Relaxed structures: F-43m CdS(110) on P63/mmc InGaO3(11-20)

3 cells of CdS(110) on 1 of InGaO3(11-20), with [001] along [1-100]; the film is strained by −1.9% and −3.3% in the plane and +2.7% along its normal. The learned potential PET-MAD placed the film on the substrate, for up to three pairs of terminations. DFT then relaxed up to 6 Å on each side of the interface, with the rest of the substrate held and the rest of the film rigid, and the same atoms of each slab alone.

The interface (33 Cd, 22 Ga, 22 In, 66 O and 33 S atoms), relaxed in r2SCAN+rVV10:
176
Lattice="5.753 0 0 0 12.0271 0 0 0 53.76" pbc="T T F"
O 3.847 4.84 6.847
O 4.141 1.071 6.896
O 1.613 7.084 6.896
O 1.907 10.853 6.851
O 0.245 3.335 6.954
O 5.511 9.346 6.953
Ga 4.187 2.96 7.129
In 0.028 5.654 7.052
Ga 1.568 8.974 7.128
In 5.726 11.667 7.052
In 2.872 0.064 8.472
O 0.965 1.006 8.492
In 2.881 6.08 8.47
O 4.788 7.021 8.491
O 2.98 2.9 8.597
Ga 1.085 2.981 8.583
O 2.774 8.911 8.597
Ga 4.669 8.995 8.582
O 1.109 4.961 8.757
O 4.646 10.973 8.756
O 0.05 2.939 10.217
O 3.876 4.973 10.212
O 5.703 8.95 10.217
O 1.877 10.986 10.212
In 5.741 0.053 10.263
O 3.823 1.057 10.267
Ga 3.882 3.018 10.278
In 0.012 6.068 10.262
O 1.93 7.071 10.267
Ga 1.872 9.032 10.278
In 2.877 0 11.9
O 0.959 1.052 11.9
Ga 0.959 3.007 11.9
O 2.877 3.007 11.9
O 0.959 4.962 11.9
In 2.877 6.014 11.9
O 4.794 7.065 11.9
O 2.877 9.02 11.9
Ga 4.794 9.02 11.9
O 4.794 10.976 11.9
In 0 0 13.56
O 3.835 1.052 13.56
O 0 3.007 13.56
Ga 3.835 3.007 13.56
O 3.835 4.962 13.56
In 0 6.014 13.56
O 1.918 7.065 13.56
O 0 9.02 13.56
Ga 1.918 9.02 13.56
O 1.918 10.976 13.56
In 2.877 0 15.221
O 0.959 1.052 15.221
Ga 0.959 3.007 15.221
O 2.877 3.007 15.221
O 0.959 4.962 15.221
In 2.877 6.014 15.221
O 4.794 7.065 15.221
O 2.877 9.02 15.221
Ga 4.794 9.02 15.221
O 4.794 10.976 15.221
In 0 0 16.882
O 3.835 1.052 16.882
O 0 3.007 16.882
Ga 3.835 3.007 16.882
O 3.835 4.962 16.882
In 0 6.014 16.882
O 1.918 7.065 16.882
O 0 9.02 16.882
Ga 1.918 9.02 16.882
O 1.918 10.976 16.882
In 2.877 0 18.543
O 0.959 1.052 18.543
Ga 0.959 3.007 18.543
O 2.877 3.007 18.543
O 0.959 4.962 18.543
In 2.877 6.014 18.543
O 4.794 7.065 18.543
O 2.877 9.02 18.543
Ga 4.794 9.02 18.543
O 4.794 10.976 18.543
Ga 1.891 9.001 20.147
O 0.045 3.019 20.231
Ga 3.847 2.983 20.213
O 3.839 4.948 20.168
In 5.735 5.976 20.202
O 1.882 7.042 20.225
O 5.744 9.075 20.169
O 1.919 10.964 20.183
In 0.005 12.021 20.191
O 3.84 1.044 20.252
O 4.684 7.108 21.738
O 1.083 0.944 21.831
O 2.846 9.085 21.766
Ga 4.757 9.074 21.774
Ga 1.021 3.056 21.868
O 2.893 3.167 21.865
In 2.856 5.937 21.888
O 4.832 11.05 21.934
O 0.892 5.046 22.006
In 2.86 11.838 21.966
O 0.002 8.908 23.322
In 5.574 0.518 23.441
O 0.023 2.696 23.367
Ga 1.833 8.94 23.384
O 3.522 1.158 23.536
Ga 3.969 3.125 23.53
O 3.965 5.046 23.478
In 5.683 6.409 23.483
O 1.991 7.078 23.69
O 2.538 10.51 23.996
Cd 4.257 9.523 25.075
Cd 2.912 5.659 25.46
Cd 3.012 0.686 25.67
S 4.845 7.216 25.745
S 5.359 11.642 25.699
S 3.865 3.206 25.863
Cd 0.143 3.192 27.346
S 2.154 9.23 27.434
S 1.655 5.227 27.604
S 1.765 1.248 27.759
Cd 0.491 7.412 27.871
Cd 0.643 11.075 28.051
S 4.809 3.276 29.702
Cd 3.154 5.16 29.655
Cd 3.19 9.195 29.724
Cd 3.277 1.331 29.767
S 4.688 7.198 29.802
S 4.672 11.234 29.805
S 1.87 1.222 31.866
Cd 0.35 3.225 31.867
S 1.87 5.231 31.866
Cd 0.35 7.234 31.867
S 1.87 9.24 31.866
Cd 0.35 11.244 31.867
Cd 3.227 1.221 33.996
S 4.747 3.226 33.995
Cd 3.227 5.23 33.996
S 4.747 7.235 33.995
Cd 3.227 9.239 33.996
S 4.747 11.245 33.995
S 1.87 1.222 36.124
Cd 0.35 3.225 36.125
S 1.87 5.231 36.124
Cd 0.35 7.234 36.125
S 1.87 9.24 36.124
Cd 0.35 11.244 36.125
Cd 3.227 1.221 38.253
S 4.747 3.226 38.252
Cd 3.227 5.23 38.253
S 4.747 7.235 38.252
Cd 3.227 9.239 38.253
S 4.747 11.245 38.252
S 1.87 1.222 40.381
Cd 0.35 3.225 40.382
S 1.87 5.231 40.381
Cd 0.35 7.234 40.382
S 1.87 9.24 40.381
Cd 0.35 11.244 40.382
Cd 3.276 1.231 42.452
S 4.795 3.237 42.545
Cd 3.276 5.24 42.452
S 4.795 7.246 42.545
Cd 3.276 9.249 42.452
S 4.795 11.255 42.545
S 1.873 1.244 44.552
S 1.873 5.253 44.552
S 1.873 9.262 44.552
Cd 0.358 3.248 44.754
Cd 0.358 7.256 44.754
Cd 0.358 11.265 44.754
Cd 3.662 1.246 46.244
Cd 3.662 5.255 46.244
Cd 3.662 9.264 46.244
S 4.884 3.25 46.93
S 4.884 7.259 46.93
S 4.884 11.268 46.93

The strained slab of F-43m CdS(110) alone (33 Cd and 33 S atoms), relaxed in r2SCAN+rVV10:
66
Lattice="5.753 0 0 0 12.0271 0 0 0 35.84" pbc="T T F"
S 4.896 3.245 7.115
S 4.896 7.253 7.114
S 4.897 11.263 7.115
Cd 3.674 1.241 7.8
Cd 3.673 5.25 7.8
Cd 3.674 9.259 7.799
Cd 0.37 3.242 9.291
Cd 0.369 7.252 9.29
Cd 0.369 11.261 9.292
S 1.885 1.238 9.492
S 1.885 5.247 9.493
S 1.885 9.257 9.491
S 4.808 3.232 11.501
S 4.808 7.242 11.501
S 4.807 11.25 11.502
Cd 3.288 1.226 11.592
Cd 3.288 5.235 11.592
Cd 3.287 9.244 11.591
S 1.882 1.217 13.662
Cd 0.362 3.22 13.663
S 1.882 5.226 13.662
Cd 0.362 7.229 13.663
S 1.882 9.235 13.662
Cd 0.362 11.238 13.663
Cd 3.238 1.216 15.792
S 4.759 3.221 15.791
Cd 3.238 5.225 15.792
S 4.759 7.23 15.791
Cd 3.238 9.234 15.792
S 4.759 11.239 15.791
S 1.882 1.217 17.92
Cd 0.362 3.22 17.921
S 1.882 5.226 17.92
Cd 0.362 7.229 17.921
S 1.882 9.235 17.92
Cd 0.362 11.238 17.921
Cd 3.238 1.216 20.049
S 4.759 3.221 20.048
Cd 3.238 5.225 20.049
S 4.759 7.23 20.048
Cd 3.238 9.234 20.049
S 4.759 11.239 20.048
S 1.882 1.217 22.177
Cd 0.362 3.22 22.178
S 1.882 5.226 22.177
Cd 0.362 7.229 22.178
S 1.882 9.235 22.177
Cd 0.362 11.238 22.178
Cd 3.288 1.226 24.248
Cd 3.288 5.235 24.248
Cd 3.288 9.244 24.248
S 4.807 3.232 24.341
S 4.807 7.241 24.341
S 4.807 11.25 24.341
S 1.885 1.238 26.348
S 1.885 5.247 26.348
S 1.885 9.256 26.348
Cd 0.37 3.242 26.55
Cd 0.37 7.251 26.55
Cd 0.37 11.26 26.55
Cd 3.674 1.241 28.04
Cd 3.674 5.25 28.04
Cd 3.674 9.259 28.04
S 4.896 3.245 28.726
S 4.896 7.254 28.726
S 4.896 11.263 28.726
